Relaxed structures from a DFT study of atomic F adsorbed on AlN(0001), with NH2 on three in four of the top Al atoms and NH3 on the rest

They can include metastable forms and reference structures, such as a clean host or a free molecule. Learned potentials proposed many of the starting structures, and made any amorphous part.

A slab (Al48FH36N60, net moment 1 μB), relaxed in r2SCAN+rVV10 with the first 57 atoms held:
145
Lattice="10.7517 0 0 -5.3759 9.3113 0 0 0 29" pbc="T T F"
H 1.787 0.009 5
H -0.886 1.552 5
H 1.786 3.095 5
H 7.163 3.113 5
H 4.49 4.656 5
H 1.787 6.216 5
H 7.163 6.199 5
H -0.885 7.759 5
H 1.787 9.303 5
N 7.169 0.002 6.022
N 4.48 1.552 6.023
N 9.854 1.552 6.022
N 1.793 3.106 6.022
N 7.169 3.103 6.022
N -0.896 4.656 6.023
N 4.478 4.656 6.022
N -3.583 6.209 6.023
N 1.793 6.206 6.022
N -0.897 7.76 6.023
N 4.48 7.759 6.023
N -3.583 9.31 6.023
Al 3.621 0.063 6.587
Al 0.896 1.552 6.617
Al 6.199 1.552 6.587
Al 3.62 3.041 6.587
Al -1.755 3.167 6.587
Al 0.823 4.656 6.587
Al 6.272 4.656 6.617
Al -1.755 6.144 6.587
Al 3.62 6.271 6.587
Al 0.896 7.76 6.617
Al 6.199 7.759 6.587
Al 3.621 9.248 6.587
N 3.584 0 8.482
N 8.96 0 8.482
N 0.896 1.552 8.482
N 6.272 1.552 8.482
N -1.792 3.104 8.482
N 3.584 3.104 8.482
N 0.896 4.656 8.482
N 6.272 4.656 8.482
N -1.792 6.207 8.482
N 3.584 6.207 8.482
N -4.48 7.759 8.482
N 0.896 7.759 8.482
Al 1.792 0 9.07
Al 7.168 0 9.07
Al -0.896 1.552 9.07
Al 4.48 1.552 9.07
Al 1.792 3.104 9.07
Al 7.168 3.104 9.07
Al -0.896 4.656 9.07
Al 4.48 4.656 9.07
Al -3.584 6.207 9.07
Al 1.792 6.207 9.07
Al -0.896 7.759 9.07
Al 4.48 7.759 9.07
N 1.79 0.001 10.944
N 1.792 3.105 10.947
N 7.166 3.109 10.948
N 7.162 6.204 10.95
N -0.889 7.759 10.949
N -0.893 1.55 10.951
N 4.481 1.551 10.956
N -0.894 4.658 10.954
N 4.484 4.655 10.954
N 1.794 6.213 10.955
N 4.478 7.755 10.958
N 1.789 9.306 10.952
Al 0.904 1.553 11.558
Al 6.279 1.553 11.564
Al 3.584 3.106 11.563
Al 8.956 3.105 11.551
Al 0.902 4.66 11.564
Al 6.271 4.655 11.586
Al -1.798 6.214 11.558
Al 3.585 6.201 11.582
Al -4.478 7.76 11.566
Al 0.897 7.758 11.592
Al -1.795 9.305 11.56
Al 3.579 9.306 11.561
N 8.958 0.001 13.447
N 0.906 1.559 13.429
N 6.28 1.558 13.442
N -1.788 3.107 13.433
N 3.579 3.095 13.446
N 0.899 4.661 13.447
N -1.803 6.214 13.433
N -4.479 7.768 13.446
N -1.804 9.304 13.439
N 6.273 4.652 13.466
N 3.592 6.199 13.473
N 0.896 7.757 13.474
Al 4.484 1.539 13.976
Al -0.89 1.55 13.989
Al -0.898 4.668 13.979
Al 4.483 7.77 14.025
Al 1.778 0.012 14.07
Al 7.163 0.008 14.101
Al 1.789 3.106 14.06
Al 7.177 3.106 14.088
Al 4.489 4.632 14.095
Al 1.799 6.21 14.097
Al 7.158 6.211 14.073
Al -0.902 7.756 14.073
N 1.76 0.083 15.926
N 4.535 1.453 15.91
N -0.793 1.654 15.864
N 1.646 3.162 15.91
N 7.349 3.177 15.928
N 4.543 4.422 15.932
N -0.985 4.766 15.913
N 7.024 6.218 15.925
N 1.831 6.25 15.942
N -0.91 7.662 15.932
N 4.491 7.66 15.95
N 1.668 9.298 15.938
H -0.075 2.356 16.12
H 5.396 0.918 16.168
H -1.875 4.315 16.199
H -0.99 5.78 16.165
H 3.661 7.118 16.2
H 5.342 7.113 16.192
H 3.701 0.972 16.264
H 4.598 2.412 16.27
H 1.724 4.103 16.277
H 7.075 5.263 16.273
H -0.118 8.169 16.321
H 1.844 8.357 16.281
H 1.224 0.799 16.4
H 7.898 2.464 16.393
H 3.681 4.202 16.409
H -0.206 4.307 16.378
H -3.006 6.706 16.44
H -1.719 8.103 16.359
H -3.83 8.538 16.422
H 7.631 0.562 16.528
H 2.147 2.538 16.527
H 6.488 3.284 16.451
H 5.079 5.057 16.508
H 2.485 5.747 16.522
H 1.02 6.49 16.496
H 4.44 8.483 16.582
H 9.655 1.027 16.837
F 9.445 0.297 17.774

A slab (Al48FH36N60, net moment 1 μB), relaxed in r2SCAN+rVV10 with the first 57 atoms held:
145
Lattice="10.7517 0 0 -5.3759 9.3113 0 0 0 29" pbc="T T F"
H 1.787 0.009 5
H -0.886 1.552 5
H 1.786 3.095 5
H 7.163 3.113 5
H 4.49 4.656 5
H 1.787 6.216 5
H 7.163 6.199 5
H -0.885 7.759 5
H 1.787 9.303 5
N 7.169 0.002 6.022
N 4.48 1.552 6.023
N 9.854 1.552 6.022
N 1.793 3.106 6.022
N 7.169 3.103 6.022
N -0.896 4.656 6.023
N 4.478 4.656 6.022
N -3.583 6.209 6.023
N 1.793 6.206 6.022
N -0.897 7.76 6.023
N 4.48 7.759 6.023
N -3.583 9.31 6.023
Al 3.621 0.063 6.587
Al 0.896 1.552 6.617
Al 6.199 1.552 6.587
Al 3.62 3.041 6.587
Al -1.755 3.167 6.587
Al 0.823 4.656 6.587
Al 6.272 4.656 6.617
Al -1.755 6.144 6.587
Al 3.62 6.271 6.587
Al 0.896 7.76 6.617
Al 6.199 7.759 6.587
Al 3.621 9.248 6.587
N 3.584 0 8.482
N 8.96 0 8.482
N 0.896 1.552 8.482
N 6.272 1.552 8.482
N -1.792 3.104 8.482
N 3.584 3.104 8.482
N 0.896 4.656 8.482
N 6.272 4.656 8.482
N -1.792 6.207 8.482
N 3.584 6.207 8.482
N -4.48 7.759 8.482
N 0.896 7.759 8.482
Al 1.792 0 9.07
Al 7.168 0 9.07
Al -0.896 1.552 9.07
Al 4.48 1.552 9.07
Al 1.792 3.104 9.07
Al 7.168 3.104 9.07
Al -0.896 4.656 9.07
Al 4.48 4.656 9.07
Al -3.584 6.207 9.07
Al 1.792 6.207 9.07
Al -0.896 7.759 9.07
Al 4.48 7.759 9.07
N -0.893 1.553 10.949
N 7.162 3.108 10.948
N 7.162 6.202 10.948
N -0.886 7.761 10.948
N -3.583 9.31 10.942
N 4.479 1.554 10.958
N 1.79 3.103 10.95
N -0.895 4.661 10.952
N 4.479 4.654 10.957
N 1.794 6.212 10.955
N 4.479 7.758 10.957
N 1.794 9.306 10.953
Al 8.954 3.107 11.547
Al 8.962 0 11.565
Al 0.902 1.546 11.559
Al 6.278 1.549 11.563
Al 3.578 3.106 11.574
Al 0.9 4.66 11.563
Al 6.266 4.655 11.584
Al -1.798 6.218 11.553
Al 3.585 6.205 11.583
Al -4.478 7.759 11.564
Al 0.901 7.759 11.591
Al -1.793 9.305 11.559
N 0.901 1.542 13.428
N 6.279 1.545 13.442
N -1.798 3.116 13.424
N 0.891 4.661 13.448
N -1.802 6.223 13.428
N -4.475 7.761 13.439
N -1.794 9.302 13.436
N 8.976 0.014 13.453
N 3.562 3.093 13.468
N 6.261 4.651 13.464
N 3.591 6.207 13.472
N 0.907 7.76 13.474
Al 4.484 1.536 13.989
Al -0.879 1.577 14.006
Al -0.909 4.673 13.971
Al 4.493 7.774 14.034
Al 1.791 0.002 14.073
Al 7.184 0.005 14.096
Al 1.755 3.094 14.06
Al 7.165 3.1 14.071
Al 4.474 4.64 14.097
Al 1.799 6.207 14.101
Al 7.159 6.207 14.065
Al -0.891 7.76 14.068
N 1.868 0.049 15.92
N 4.512 1.435 15.924
N -0.901 1.79 15.872
N 1.51 3.029 15.902
N 7.206 3.145 15.929
N 4.443 4.42 15.937
N -1.029 4.791 15.905
N 1.852 6.231 15.944
N 7.033 6.171 15.912
N -0.847 7.655 15.927
N 4.552 7.667 15.951
N 1.784 9.299 15.952
H 5.376 7.059 16.147
H 5.347 0.896 16.215
H 3.64 0.968 16.233
H 9.249 2.525 16.232
H 6.316 3.532 16.247
H -1.938 4.4 16.198
H -0.975 5.807 16.153
H 4.578 2.378 16.313
H 3.584 4.043 16.319
H 6.992 5.237 16.3
H 3.699 7.194 16.257
H -0.019 8.098 16.314
H 1.906 8.335 16.265
H -3.445 8.429 16.316
H 7.254 2.246 16.393
H -0.29 4.265 16.359
H 2.508 5.649 16.443
H -1.612 8.116 16.405
H 1.088 0.408 16.467
H 7.882 0.491 16.458
H 1.694 2.202 16.455
H 1.541 3.851 16.49
H 1.039 6.391 16.522
H -3.017 6.641 16.47
H 4.809 5.103 16.586
H 4.683 8.486 16.611
H -0.626 1.145 16.715
F 10.356 0.224 17.706

A slab (Al48FH36N60, net moment 1 μB), relaxed in r2SCAN+rVV10 with the first 57 atoms held:
145
Lattice="10.7517 0 0 -5.3759 9.3113 0 0 0 29" pbc="T T F"
H 1.787 0.009 5
H -0.886 1.552 5
H 1.786 3.095 5
H 7.163 3.113 5
H 4.49 4.656 5
H 1.787 6.216 5
H 7.163 6.199 5
H -0.885 7.759 5
H 1.787 9.303 5
N 7.169 0.002 6.022
N 4.48 1.552 6.023
N 9.854 1.552 6.022
N 1.793 3.106 6.022
N 7.169 3.103 6.022
N -0.896 4.656 6.023
N 4.478 4.656 6.022
N -3.583 6.209 6.023
N 1.793 6.206 6.022
N -0.897 7.76 6.023
N 4.48 7.759 6.023
N -3.583 9.31 6.023
Al 3.621 0.063 6.587
Al 0.896 1.552 6.617
Al 6.199 1.552 6.587
Al 3.62 3.041 6.587
Al -1.755 3.167 6.587
Al 0.823 4.656 6.587
Al 6.272 4.656 6.617
Al -1.755 6.144 6.587
Al 3.62 6.271 6.587
Al 0.896 7.76 6.617
Al 6.199 7.759 6.587
Al 3.621 9.248 6.587
N 3.584 0 8.482
N 8.96 0 8.482
N 0.896 1.552 8.482
N 6.272 1.552 8.482
N -1.792 3.104 8.482
N 3.584 3.104 8.482
N 0.896 4.656 8.482
N 6.272 4.656 8.482
N -1.792 6.207 8.482
N 3.584 6.207 8.482
N -4.48 7.759 8.482
N 0.896 7.759 8.482
Al 1.792 0 9.07
Al 7.168 0 9.07
Al -0.896 1.552 9.07
Al 4.48 1.552 9.07
Al 1.792 3.104 9.07
Al 7.168 3.104 9.07
Al -0.896 4.656 9.07
Al 4.48 4.656 9.07
Al -3.584 6.207 9.07
Al 1.792 6.207 9.07
Al -0.896 7.759 9.07
Al 4.48 7.759 9.07
N 1.788 0.006 10.947
N 1.784 3.101 10.95
N 1.796 6.205 10.944
N -0.892 7.758 10.946
N 1.789 9.309 10.948
N 9.856 1.549 10.956
N 4.479 1.557 10.954
N 7.169 3.11 10.953
N -0.897 4.655 10.957
N 4.488 4.654 10.95
N 7.167 6.203 10.952
N 4.479 7.76 10.96
Al 3.58 0 11.544
Al 8.953 0.002 11.572
Al 0.892 1.553 11.584
Al 6.277 1.557 11.557
Al 3.574 3.113 11.561
Al 8.96 3.1 11.578
Al 0.898 4.658 11.57
Al 6.274 4.655 11.592
Al -1.794 6.208 11.562
Al 3.586 6.199 11.566
Al -4.473 7.76 11.561
Al 0.902 7.751 11.557
N 3.585 0.002 13.421
N 6.269 1.558 13.439
N 3.563 3.111 13.441
N 0.895 4.668 13.45
N -1.786 6.223 13.449
N 3.597 6.194 13.446
N 0.903 7.743 13.423
N -4.469 7.763 13.44
N 0.89 1.55 13.463
N -1.785 3.099 13.462
N 6.279 4.657 13.475
N 3.559 9.303 13.465
Al 4.47 1.562 13.956
Al -0.896 4.67 14.019
Al -0.875 7.776 14.004
Al 4.486 7.75 13.985
Al 1.797 0.005 14.065
Al 9.853 1.538 14.096
Al 1.767 3.111 14.087
Al 7.176 3.102 14.098
Al 4.486 4.641 14.086
Al -3.577 6.215 14.089
Al 1.806 6.212 14.084
Al 1.752 9.302 14.053
N 1.885 0.107 15.924
N 9.806 1.3 15.933
N 4.375 1.596 15.887
N 7.232 3.137 15.939
N 1.59 3.151 15.919
N 4.537 4.471 15.931
N -0.934 4.561 15.93
N 7.105 6.228 15.947
N 1.956 6.325 15.91
N 4.595 7.734 15.916
N -0.84 7.942 15.876
N 1.489 9.191 15.896
H -0.221 3.847 16.136
H 3.453 1.205 16.164
H 4.488 2.576 16.187
H -1.855 4.181 16.185
H 5.423 7.17 16.196
H 4.72 8.709 16.22
H 1.044 0.575 16.256
H 5.109 1.014 16.28
H 8.939 0.95 16.321
H 7.154 5.269 16.288
H 2.713 5.766 16.279
H 3.726 7.361 16.308
H 1.672 8.282 16.32
H -1.451 8.635 16.296
H 1.69 4.028 16.412
H 3.678 4.279 16.428
H -2.891 6.697 16.437
H -3.491 8.533 16.416
H 1.831 2.39 16.535
H 7.829 2.522 16.47
H 6.384 3.333 16.453
H 5.106 5.092 16.49
H 6.923 0.623 16.58
H -0.55 1.972 16.575
H -0.703 5.341 16.614
H 1.197 6.289 16.598
H -0.5 7.296 16.662
F -0.212 6.307 17.684

A slab (Al48FH36N60, net moment 1 μB), relaxed in r2SCAN+rVV10 with the first 57 atoms held:
145
Lattice="10.7517 0 0 -5.3759 9.3113 0 0 0 29" pbc="T T F"
H 1.787 0.009 5
H -0.886 1.552 5
H 1.786 3.095 5
H 7.163 3.113 5
H 4.49 4.656 5
H 1.787 6.216 5
H 7.163 6.199 5
H -0.885 7.759 5
H 1.787 9.303 5
N 7.169 0.002 6.022
N 4.48 1.552 6.023
N 9.854 1.552 6.022
N 1.793 3.106 6.022
N 7.169 3.103 6.022
N -0.896 4.656 6.023
N 4.478 4.656 6.022
N -3.583 6.209 6.023
N 1.793 6.206 6.022
N -0.897 7.76 6.023
N 4.48 7.759 6.023
N -3.583 9.31 6.023
Al 3.621 0.063 6.587
Al 0.896 1.552 6.617
Al 6.199 1.552 6.587
Al 3.62 3.041 6.587
Al -1.755 3.167 6.587
Al 0.823 4.656 6.587
Al 6.272 4.656 6.617
Al -1.755 6.144 6.587
Al 3.62 6.271 6.587
Al 0.896 7.76 6.617
Al 6.199 7.759 6.587
Al 3.621 9.248 6.587
N 3.584 0 8.482
N 8.96 0 8.482
N 0.896 1.552 8.482
N 6.272 1.552 8.482
N -1.792 3.104 8.482
N 3.584 3.104 8.482
N 0.896 4.656 8.482
N 6.272 4.656 8.482
N -1.792 6.207 8.482
N 3.584 6.207 8.482
N -4.48 7.759 8.482
N 0.896 7.759 8.482
Al 1.792 0 9.07
Al 7.168 0 9.07
Al -0.896 1.552 9.07
Al 4.48 1.552 9.07
Al 1.792 3.104 9.07
Al 7.168 3.104 9.07
Al -0.896 4.656 9.07
Al 4.48 4.656 9.07
Al -3.584 6.207 9.07
Al 1.792 6.207 9.07
Al -0.896 7.759 9.07
Al 4.48 7.759 9.07
N 1.787 0.005 10.949
N 1.785 3.099 10.95
N 1.796 6.206 10.941
N -0.891 7.762 10.944
N 7.167 0.002 10.953
N 9.856 1.548 10.954
N 4.475 1.555 10.954
N 7.168 3.11 10.953
N -0.896 4.654 10.961
N 4.488 4.654 10.952
N 7.169 6.203 10.952
N 4.48 7.759 10.955
Al 0.89 1.552 11.587
Al 6.27 1.561 11.557
Al 3.575 3.111 11.561
Al 8.959 3.095 11.576
Al 0.903 4.658 11.564
Al 6.274 4.656 11.59
Al -1.79 6.215 11.559
Al 3.585 6.203 11.566
Al -4.475 7.758 11.563
Al 0.902 7.751 11.555
Al -1.798 9.309 11.555
Al 3.585 9.31 11.57
N 6.258 1.564 13.441
N 3.564 3.11 13.442
N 0.901 4.664 13.445
N -1.771 6.231 13.442
N 3.589 6.2 13.443
N 0.912 7.745 13.419
N -4.471 7.755 13.438
N -1.798 9.309 13.435
N 0.881 1.549 13.465
N -1.788 3.095 13.464
N 6.279 4.656 13.474
N 3.572 9.296 13.465
Al 4.461 1.556 13.983
Al -0.894 4.666 13.975
Al -0.865 7.788 14.044
Al 4.493 7.75 14.014
Al 1.763 9.302 14.005
Al 9.844 1.527 14.119
Al 1.77 3.104 14.075
Al 7.172 3.107 14.101
Al 4.483 4.645 14.074
Al -3.564 6.213 14.08
Al 1.8 6.207 14.087
Al -3.589 9.309 14.072
N 1.837 0.07 15.928
N 6.953 0.08 15.863
N 9.775 1.393 15.943
N 4.281 1.613 15.914
N 1.591 3.113 15.928
N 7.271 3.129 15.947
N 4.531 4.49 15.933
N -0.868 4.608 15.915
N -3.52 6.228 15.933
N 1.74 6.204 15.922
N 4.581 7.513 15.917
N -0.67 7.944 15.887
H 4.2 6.575 16.044
H 3.346 1.202 16.135
H 6.752 1.029 16.175
H 4.345 2.61 16.201
H -0.033 4.031 16.17
H -1.739 4.178 16.246
H 5.563 7.393 16.197
H 0.918 0.371 16.257
H 1.563 2.175 16.314
H 7.268 5.281 16.302
H -0.765 5.532 16.326
H -2.704 6.69 16.323
H 0.106 7.444 16.317
H 4.963 1.049 16.405
H 7.954 2.506 16.368
H 3.706 4.831 16.415
H 5.318 4.935 16.393
H 1.543 5.363 16.442
H -3.372 8.505 16.408
H 9.292 0.687 16.486
H 2.31 3.585 16.459
H -0.514 2.017 16.587
H 6.478 3.257 16.558
H 2.14 6.881 16.567
H -1.259 8.394 16.572
H 4.04 8.057 16.654
H 2.058 8.89 16.677
F 3.012 8.438 17.682

A slab (Al48H36N60), relaxed in r2SCAN+rVV10 with the first 57 atoms held:
144
Lattice="10.7517 0 0 -5.3759 9.3113 0 0 0 29" pbc="T T F"
H 1.787 0.009 5
H -0.886 1.552 5
H 1.786 3.095 5
H 7.163 3.113 5
H 4.49 4.656 5
H 1.787 6.216 5
H 7.163 6.199 5
H -0.885 7.759 5
H 1.787 9.303 5
N 7.169 0.002 6.022
N 4.48 1.552 6.023
N 9.854 1.552 6.022
N 1.793 3.106 6.022
N 7.169 3.103 6.022
N -0.896 4.656 6.023
N 4.478 4.656 6.022
N -3.583 6.209 6.023
N 1.793 6.206 6.022
N -0.897 7.76 6.023
N 4.48 7.759 6.023
N -3.583 9.31 6.023
Al 3.621 0.063 6.587
Al 0.896 1.552 6.617
Al 6.199 1.552 6.587
Al 3.62 3.041 6.587
Al -1.755 3.167 6.587
Al 0.823 4.656 6.587
Al 6.272 4.656 6.617
Al -1.755 6.144 6.587
Al 3.62 6.271 6.587
Al 0.896 7.76 6.617
Al 6.199 7.759 6.587
Al 3.621 9.248 6.587
N 3.584 0 8.482
N 8.96 0 8.482
N 0.896 1.552 8.482
N 6.272 1.552 8.482
N -1.792 3.104 8.482
N 3.584 3.104 8.482
N 0.896 4.656 8.482
N 6.272 4.656 8.482
N -1.792 6.207 8.482
N 3.584 6.207 8.482
N -4.48 7.759 8.482
N 0.896 7.759 8.482
Al 1.792 0 9.07
Al 7.168 0 9.07
Al -0.896 1.552 9.07
Al 4.48 1.552 9.07
Al 1.792 3.104 9.07
Al 7.168 3.104 9.07
Al -0.896 4.656 9.07
Al 4.48 4.656 9.07
Al -3.584 6.207 9.07
Al 1.792 6.207 9.07
Al -0.896 7.759 9.07
Al 4.48 7.759 9.07
N 1.791 0.008 10.945
N 7.163 6.204 10.945
N -0.889 7.757 10.945
N 7.164 0 10.951
N -0.892 1.55 10.952
N 4.481 1.555 10.958
N 1.787 3.104 10.951
N 7.169 3.109 10.951
N -0.894 4.655 10.958
N 4.484 4.652 10.951
N 1.794 6.213 10.951
N 4.478 7.76 10.958
Al 8.954 0.004 11.567
Al 0.896 1.554 11.582
Al 6.278 1.557 11.567
Al 3.576 3.108 11.567
Al 8.961 3.098 11.567
Al 0.903 4.662 11.567
Al 6.271 4.655 11.582
Al -1.798 6.212 11.553
Al 3.586 6.2 11.567
Al -4.473 7.763 11.553
Al 0.898 7.76 11.582
Al -1.792 9.305 11.553
N -1.804 6.214 13.428
N -4.469 7.77 13.427
N -1.788 9.3 13.427
N 0.897 1.556 13.461
N 6.275 1.566 13.451
N -1.782 3.098 13.452
N 3.565 3.101 13.451
N 0.902 4.677 13.452
N 6.271 4.656 13.46
N 3.598 6.195 13.452
N 0.899 7.761 13.46
N 3.573 9.31 13.451
Al 4.474 1.546 13.969
Al -0.899 4.667 13.97
Al 4.49 7.76 13.97
Al 1.803 0.006 14.063
Al 7.155 0.008 14.087
Al 9.86 1.54 14.088
Al 1.769 3.113 14.085
Al 7.179 3.115 14.089
Al 4.487 4.633 14.084
Al 1.811 6.227 14.085
Al 7.16 6.216 14.062
Al -0.896 7.751 14.063
N 1.877 0.104 15.923
N 7.006 0.059 15.931
N 9.89 1.384 15.932
N 4.42 1.471 15.899
N 1.58 3.167 15.927
N 7.3 3.219 15.932
N 4.537 4.441 15.927
N -0.937 4.754 15.902
N 7.039 6.23 15.923
N 1.953 6.363 15.927
N -0.845 7.638 15.924
N 4.584 7.752 15.901
H 1.024 0.564 16.239
H 5.208 0.891 16.213
H 3.516 1.03 16.173
H -1.834 4.363 16.216
H 7.068 5.261 16.238
H -0.868 5.758 16.174
H 5.418 7.189 16.173
H -0.02 8.15 16.236
H 4.696 8.724 16.213
H 4.515 2.424 16.263
H -0.161 4.196 16.268
H 3.713 7.359 16.268
H 7.177 0.923 16.422
H 9.055 1.1 16.422
H 7.966 2.64 16.421
H 1.792 4.034 16.4
H 3.679 4.193 16.399
H 2.599 5.746 16.398
H -2.934 6.663 16.404
H -1.612 8.096 16.401
H -3.515 8.522 16.401
H -0.355 2.078 16.466
H 1.883 2.394 16.504
H 6.447 3.31 16.468
H 5.053 5.094 16.502
H 1.131 6.484 16.504
H 1.979 8.584 16.464
